Relaxed structures from a DFT study of an O vacancy near the interface of amorphous HfO2 on amorphous In3GaZn2O8

They can include metastable forms and reference structures, such as a clean host or a free molecule. Learned potentials proposed many of the starting structures, and made any amorphous part.

A reaction's end (Ga10HHf40In30O159Zn20, charge +1), relaxed in HSE06:
260
Lattice="11 0 0 0 11 0 0 0 26.6804" pbc="T T T"
O 4.369 5.796 0.322
In 1.736 9.264 0.268
O 5.06 0.078 0.552
O 3.493 8.299 0.713
Ga 0.866 4.077 0.759
O 10.554 5.406 0.923
In 9.699 1.831 0.953
Zn 5.023 1.934 1.142
O 0.43 7.802 1.125
O 7.059 5.329 1.419
Zn 6.927 7.403 1.422
O 7.455 9.666 1.46
O 8.884 7.356 1.57
In 9.631 9.398 1.792
O 0.645 2.594 1.922
In 4.875 9.532 1.93
O 0.725 10.222 1.92
In 1.936 0.943 1.979
O 1.976 5.064 1.971
Zn 7.24 0.507 2.057
In 3.683 6.547 2.094
In 8.925 5.272 2.339
Zn 5.971 4.163 2.445
Ga 0.754 6.457 2.389
O 9.269 0.418 2.461
O 3.589 2.144 2.528
O 6.488 2.324 2.467
O 9.223 3.219 2.752
O 5.397 7.651 2.764
O 3.148 10.392 2.937
Zn 3.05 3.852 3.276
O 2.137 7.348 3.266
O 4.63 5.062 3.434
O 5.81 10.752 3.485
O 10.529 5.953 3.656
In 1.551 9.237 3.686
Zn 4.225 0.816 3.917
Zn 7.804 2.447 3.924
O 10.249 9.098 3.885
In 0.04 3.364 4.011
O 7.913 5.636 4.229
O 0.769 1.285 4.309
In 10.033 0.152 4.475
In 5.749 6.587 4.659
In 9.255 7.364 4.658
O 1.892 3.952 4.783
O 8.117 0.74 4.924
O 7.285 8.086 4.862
In 6.865 10.011 5.06
O 7.041 3.108 5.616
O 9.797 3.663 5.62
O 3.588 0.932 5.662
O 3.8 6.894 5.68
O 1.795 9.255 5.741
Ga 8.081 4.645 5.829
In 2.566 5.257 6.239
In 1.592 1.032 6.274
O 6.301 5.512 6.337
H 4.525 9.498 6.402
O 10.651 0.005 6.505
Ga 3.268 8.424 6.539
O 9.853 7.895 6.556
In 7.553 1.462 6.911
Zn 5.473 3.616 6.864
Zn 0.26 9.143 6.97
O 7.197 10.391 7.033
Ga 4.332 0.267 7.271
O 5.534 1.684 7.417
O 8.79 5.267 7.445
O 3.808 4.285 7.515
O 0.955 5.49 7.463
In 10.542 3.927 7.65
O 0.818 2.219 7.897
Ga 9.118 6.994 7.937
O 2.619 0.251 7.986
O 9.028 2.283 8.048
Zn 6.313 6.037 8.162
O 2.718 8.063 8.25
In 10.282 0.582 8.535
O 7.5 7.538 8.701
O 6.303 4.094 8.831
In 6.974 9.647 8.948
O 0.392 9.729 8.865
O 4.972 10.42 8.903
Zn 1.41 6.671 8.97
O 10.365 7 9.312
Zn 2.078 1.892 9.364
Zn 5.423 1.345 9.458
In 2.498 9.743 9.541
In 4.273 4.443 9.562
O 7.261 1.228 9.713
In 7.987 3.343 9.741
O 8.951 10.028 9.651
O 9.989 4.209 9.789
O 5.214 6.418 9.816
O 3.942 2.419 9.891
O 2.605 5.63 10.23
Ga 10.403 8.793 10.238
O 10.367 1.162 10.509
O 1.327 8.053 10.724
O 2.258 0.418 10.772
Ga 9.733 5.879 10.782
In 6.942 7.069 10.945
O 6.516 9.12 10.982
In 3.704 7.177 11.102
In 8.467 0.536 11.227
O 1.601 2.943 11.178
O 7.951 5.267 11.163
O 9.067 7.665 11.313
O 3.637 9.18 11.375
In 10.563 2.996 11.577
Zn 0.687 0.353 11.841
O 8.471 2.677 11.762
Ga 5.181 10.059 11.788
In 3.506 1.896 11.915
O 4.015 4.063 12.077
In 1.991 4.767 12.086
O 10.711 9.66 12.051
O 5.385 0.858 12.192
O 10.829 5.225 12.159
O 5.367 6.775 12.527
In 1.24 8.296 12.787
Zn 8.01 4.194 12.895
O 7.954 10.643 12.989
O 2.566 6.591 13.125
In 9.066 8.776 13.092
O 10.809 1.49 13.167
Ga 4.942 5.101 13.241
O 2.629 1.018 13.591
O 5.187 9.824 13.706
O 6.356 4.105 13.79
O 1.208 3.921 13.931
O 10.638 7.474 13.857
Zn 5.835 7.973 14.049
O 7.694 7.729 14.124
Hf 6.364 0.425 14.26
O 9.173 4.559 14.412
Hf 10.933 5.553 14.355
Zn 3.325 10.381 14.377
O 2.22 8.768 14.596
Zn 9.812 0.729 14.746
Hf 1.189 2.035 14.686
O 4.3 5.32 14.982
O 5.206 1.929 15.098
Hf 3.091 7.001 15.324
O 8.081 0.455 15.382
O 0.507 10.943 15.4
Zn 8.283 6.729 15.602
O 10.45 2.438 15.68
O 4.849 7.98 15.708
Hf 5.807 3.92 15.768
O 1.458 5.896 15.784
O 2.462 2.377 16.233
O 9.99 5.944 16.238
O 5.862 10.767 16.183
O 3.118 10.707 16.322
O 7.471 2.812 16.38
Hf 9.246 3.86 16.441
O 6.931 5.463 16.396
Hf 1.357 9.735 16.719
Hf 4.332 1.226 16.856
O 7.631 7.951 17.082
O 2.414 7.828 17.204
Hf 5.8 8.938 17.222
Hf 7.786 0.934 17.329
O 4.656 3.404 17.339
O 10.771 8.293 17.394
O 0.138 4.128 17.595
Hf 0.637 6.418 17.619
O 9.47 10.706 17.679
Hf 2.017 3.33 17.91
O 9.237 2.102 18.247
O 8.639 4.676 18.214
O 5.942 1.284 18.322
Hf 7.084 6.031 18.364
Hf 9.034 8.827 18.365
O 5.312 7.406 18.456
O 4.503 9.911 18.547
O 7.219 10.048 18.529
O 1.282 10.684 18.497
O 3.363 1.904 18.685
O 2.183 5.202 18.697
O 0.895 2.155 19.127
Hf 10.482 0.589 19.245
O 5.984 4.816 19.338
Hf 10.062 3.703 19.435
Hf 5.243 3.008 19.454
O 10.704 5.91 19.501
O 8.352 7.203 19.51
Hf 3.664 8.176 19.468
O 1.555 7.76 19.777
O 10.023 9.511 20.012
Hf 5.902 10.723 20.044
Hf 2.498 0.705 20.106
O 6.827 2.437 20.518
Hf 1.551 5.806 20.63
O 4.517 1.054 20.733
O 9.832 1.974 20.708
O 8.719 4.521 20.727
O 3.656 6.553 20.663
O 2.731 9.758 20.78
O 5.072 9.04 20.925
O 0.637 0.217 21.012
O 0.493 4.021 21.033
Hf 9.325 6.356 21.14
O 4.315 3.699 21.162
Hf 0.723 9.101 21.203
O 7.326 10.638 21.396
O 2.309 1.95 21.73
O 0.131 7.003 21.88
Hf 7.508 3.487 21.996
Hf 0.324 2.174 22.086
O 8.069 7.615 22.108
Hf 4.415 5.501 22.244
O 6.435 5.211 22.399
O 2.276 5.648 22.533
Hf 3.911 9.171 22.632
Hf 4.169 2.163 22.663
Hf 8.231 9.528 22.67
O 1.977 8.584 22.839
O 10.244 9.415 22.803
O 4.24 0.063 23.138
O 8.891 5.364 23.077
O 6.217 2.367 23.273
O 8.914 2.621 23.286
O 4.796 7.392 23.283
O 4.056 4.058 23.645
O 0.618 0.693 23.724
O 0.444 3.265 23.825
Hf 7.305 6.578 23.805
Hf 1.373 6.875 23.82
O 7.309 8.639 24.271
O 8.637 10.913 24.266
O 3.227 1.838 24.57
Hf 9.738 4.226 24.56
Hf 7.557 1.71 24.682
Hf 10.544 10.258 24.688
O 10.965 5.92 24.91
O 3.772 9.234 24.861
O 6.169 0.194 24.96
O 5.788 5.821 25
O 2.834 6.32 25.047
O 0.619 8.518 25.246
Hf 4.159 0.148 25.286
Hf 1.197 1.913 25.262
O 8.06 3.508 25.496
O 8.458 6.242 25.484
Hf 3.866 4.36 25.608
Hf 4.515 7.409 25.58
Hf 7.339 9.876 26.055
O 10.878 0.578 26.194
O 10.626 3.137 26.215
O 9.334 9.152 26.214
O 2.191 3.521 26.285
Zn 6.774 4.689 26.307
O 5.274 3.204 26.414
Hf 10.066 7.12 26.362
O 2.406 0.315 26.53
O 6.059 8.325 26.562
O 7.976 0.968 26.661

A reaction's end (Ga10HHf40In30O159Zn20, charge +1), relaxed in HSE06:
260
Lattice="11 0 0 0 11 0 0 0 26.6804" pbc="T T T"
O 7.942 1.007 0.021
O 5.244 3.406 0.06
O 4.326 5.883 0.335
In 1.687 9.341 0.3
O 4.927 0.043 0.573
Ga 0.849 4.082 0.748
O 3.453 8.375 0.744
O 10.524 5.427 0.923
In 9.679 1.84 0.97
Zn 4.834 1.859 1.059
O 0.387 7.859 1.155
O 7.021 5.413 1.415
O 7.465 9.677 1.438
Zn 6.899 7.528 1.476
O 8.868 7.382 1.604
In 9.616 9.422 1.803
O 1.95 5.103 1.922
O 0.573 2.671 2
Zn 5.738 4.153 2.042
O 0.701 10.286 1.961
Zn 7.211 0.476 2.134
In 3.643 6.615 2.106
In 4.696 9.616 2.074
In 8.85 5.301 2.346
Ga 0.693 6.449 2.361
O 9.234 0.441 2.502
In 1.784 1.012 2.48
O 3.485 2.222 2.506
O 6.233 2.285 2.662
O 9.106 3.241 2.743
O 5.345 7.723 2.778
O 3.045 10.399 3.167
Zn 2.99 3.965 3.258
O 2.067 7.303 3.299
O 4.621 5.083 3.35
O 5.79 10.76 3.512
O 10.503 5.901 3.658
In 1.444 9.162 3.731
Zn 4.782 1.428 3.814
Zn 7.75 2.489 3.947
O 10.217 9.103 3.909
In 10.964 3.521 4.021
O 7.91 5.668 4.271
O 0.679 1.316 4.363
In 9.906 0.151 4.543
In 5.746 6.57 4.625
H 3.326 0.116 4.694
In 9.194 7.388 4.675
O 1.862 4.004 4.791
O 7.98 0.725 4.932
O 7.231 8.121 4.861
O 3.539 0.881 5.286
In 6.594 9.974 5.255
O 9.742 3.655 5.645
O 7.001 3.109 5.665
O 3.82 6.955 5.67
O 1.82 9.314 5.764
Ga 8.033 4.66 5.868
In 2.577 5.326 6.239
In 1.565 1.012 6.296
O 6.274 5.519 6.338
Ga 3.397 8.542 6.527
O 10.631 10.989 6.518
O 9.88 7.864 6.558
In 7.542 1.433 6.933
Zn 5.446 3.56 6.869
Zn 0.289 9.118 6.98
O 7.407 10.34 7.123
O 5.45 1.488 7.238
Ga 4.431 10.888 7.162
O 3.789 4.256 7.486
O 8.772 5.259 7.479
O 0.963 5.479 7.474
In 10.54 3.919 7.66
O 2.731 0.256 7.856
O 0.822 2.196 7.901
Ga 9.134 6.986 7.949
O 9.027 2.272 8.055
Zn 6.316 6.027 8.159
O 2.757 8.074 8.22
In 10.251 0.549 8.548
O 7.517 7.51 8.729
O 6.287 4.026 8.779
O 0.425 9.734 8.862
Zn 1.437 6.684 8.963
In 7.012 9.612 9.002
O 4.988 10.334 8.973
Zn 5.374 1.293 9.307
Zn 2.099 1.907 9.344
O 10.386 6.994 9.314
In 4.272 4.431 9.542
In 2.547 9.744 9.505
O 7.221 1.218 9.687
In 7.98 3.333 9.735
O 8.986 10.011 9.707
O 9.999 4.195 9.787
O 5.239 6.378 9.822
O 3.962 2.408 9.864
O 2.623 5.626 10.226
Ga 10.452 8.78 10.254
O 10.365 1.154 10.511
O 2.274 0.415 10.713
O 1.341 8.039 10.716
Ga 9.754 5.865 10.782
In 6.966 7.042 10.963
O 6.543 9.088 11.029
In 3.73 7.165 11.103
In 8.445 0.546 11.221
O 1.62 2.93 11.167
O 7.965 5.239 11.152
O 9.096 7.64 11.326
O 3.637 9.168 11.393
In 10.575 2.984 11.568
Zn 0.712 0.351 11.82
O 8.471 2.666 11.752
Ga 5.191 10.047 11.785
In 3.54 1.882 11.893
O 4.03 4.045 12.071
In 2.007 4.753 12.083
O 10.756 9.649 12.067
O 5.404 0.842 12.208
O 10.844 5.2 12.159
O 5.386 6.752 12.53
In 1.272 8.282 12.788
Zn 8.027 4.179 12.898
O 7.98 10.643 12.992
O 2.592 6.577 13.123
In 9.092 8.772 13.09
O 10.831 1.488 13.157
Ga 4.952 5.08 13.243
O 2.635 0.998 13.557
O 5.202 9.81 13.71
O 6.37 4.087 13.789
O 1.237 3.917 13.935
O 10.665 7.457 13.854
Zn 5.859 7.962 14.041
O 7.719 7.722 14.121
Hf 6.38 0.41 14.26
O 9.186 4.556 14.413
Hf 10.954 5.542 14.362
Zn 3.34 10.372 14.367
O 2.239 8.751 14.609
Zn 9.828 0.727 14.731
Hf 1.212 2.025 14.678
O 4.316 5.302 14.985
O 5.222 1.913 15.102
Hf 3.117 6.989 15.333
O 8.103 0.443 15.383
O 0.524 10.94 15.396
Zn 8.303 6.712 15.594
O 10.472 2.437 15.669
O 4.877 7.962 15.703
Hf 5.825 3.901 15.771
O 1.478 5.896 15.797
O 2.479 2.364 16.231
O 10.009 5.929 16.245
O 5.883 10.755 16.186
O 3.134 10.701 16.309
O 7.492 2.797 16.38
Hf 9.265 3.849 16.446
O 6.954 5.445 16.394
Hf 1.375 9.73 16.712
Hf 4.353 1.208 16.862
O 7.654 7.933 17.079
O 2.46 7.822 17.229
Hf 5.825 8.924 17.217
Hf 7.808 0.919 17.328
O 4.674 3.388 17.341
O 10.797 8.282 17.39
O 0.157 4.115 17.601
Hf 0.657 6.407 17.634
O 9.493 10.691 17.679
Hf 2.036 3.316 17.91
O 9.261 2.087 18.247
O 8.652 4.656 18.223
O 5.968 1.275 18.329
Hf 7.101 6.017 18.362
O 5.326 7.391 18.446
Hf 9.055 8.813 18.361
O 4.518 9.901 18.53
O 7.239 10.031 18.523
O 1.303 10.673 18.493
O 3.382 1.889 18.686
O 2.2 5.188 18.704
O 0.919 2.142 19.13
Hf 10.505 0.575 19.246
O 5.992 4.809 19.334
Hf 10.081 3.686 19.443
Hf 3.659 8.157 19.428
Hf 5.261 2.997 19.461
O 10.714 5.889 19.509
O 8.371 7.189 19.506
O 1.547 7.739 19.763
O 10.036 9.499 20.013
Hf 5.917 10.706 20.035
Hf 2.523 0.692 20.113
O 6.842 2.45 20.535
Hf 1.56 5.792 20.637
O 4.542 1.046 20.731
O 9.86 1.955 20.712
O 8.745 4.506 20.742
O 3.656 6.562 20.669
O 2.748 9.732 20.757
O 5.098 9.028 20.9
O 0.664 0.2 21.015
O 0.515 4.004 21.039
Hf 9.335 6.347 21.144
O 4.324 3.69 21.171
Hf 0.74 9.087 21.198
O 7.347 10.649 21.382
O 2.335 1.932 21.744
O 0.137 6.989 21.888
Hf 7.524 3.492 22.013
Hf 0.35 2.158 22.098
O 8.081 7.622 22.094
Hf 4.417 5.491 22.246
O 6.439 5.208 22.386
O 2.283 5.637 22.54
Hf 3.936 9.134 22.6
Hf 4.195 2.161 22.675
Hf 8.255 9.538 22.652
O 1.995 8.558 22.822
O 10.264 9.419 22.803
O 4.241 0.037 23.114
O 8.875 5.366 23.097
O 6.241 2.364 23.299
O 8.942 2.612 23.286
O 4.867 7.369 23.253
O 0.631 0.694 23.736
O 4.093 4.06 23.673
O 0.472 3.254 23.831
Hf 7.267 6.609 23.771
Hf 1.372 6.872 23.826
O 7.305 8.67 24.234
O 8.642 10.915 24.272
Hf 9.778 4.199 24.537
O 3.303 1.857 24.592
Hf 7.585 1.705 24.697
Hf 10.558 10.256 24.694
O 3.787 9.178 24.796
O 10.947 5.921 24.913
O 6.163 0.229 25.016
O 5.768 5.816 25.005
O 2.847 6.298 25.032
Hf 4.129 0.092 25.241
Hf 1.234 1.869 25.305
O 0.609 8.501 25.253
O 8.073 3.523 25.489
O 8.411 6.311 25.491
Hf 3.866 4.412 25.633
Hf 4.521 7.43 25.6
Hf 7.343 9.873 26.045
O 10.827 0.585 26.206
O 10.639 3.132 26.227
O 9.334 9.159 26.21
O 2.337 0.234 26.305
O 2.199 3.524 26.287
Zn 6.944 4.872 26.261
Hf 10.05 7.137 26.36
O 6.08 8.326 26.514
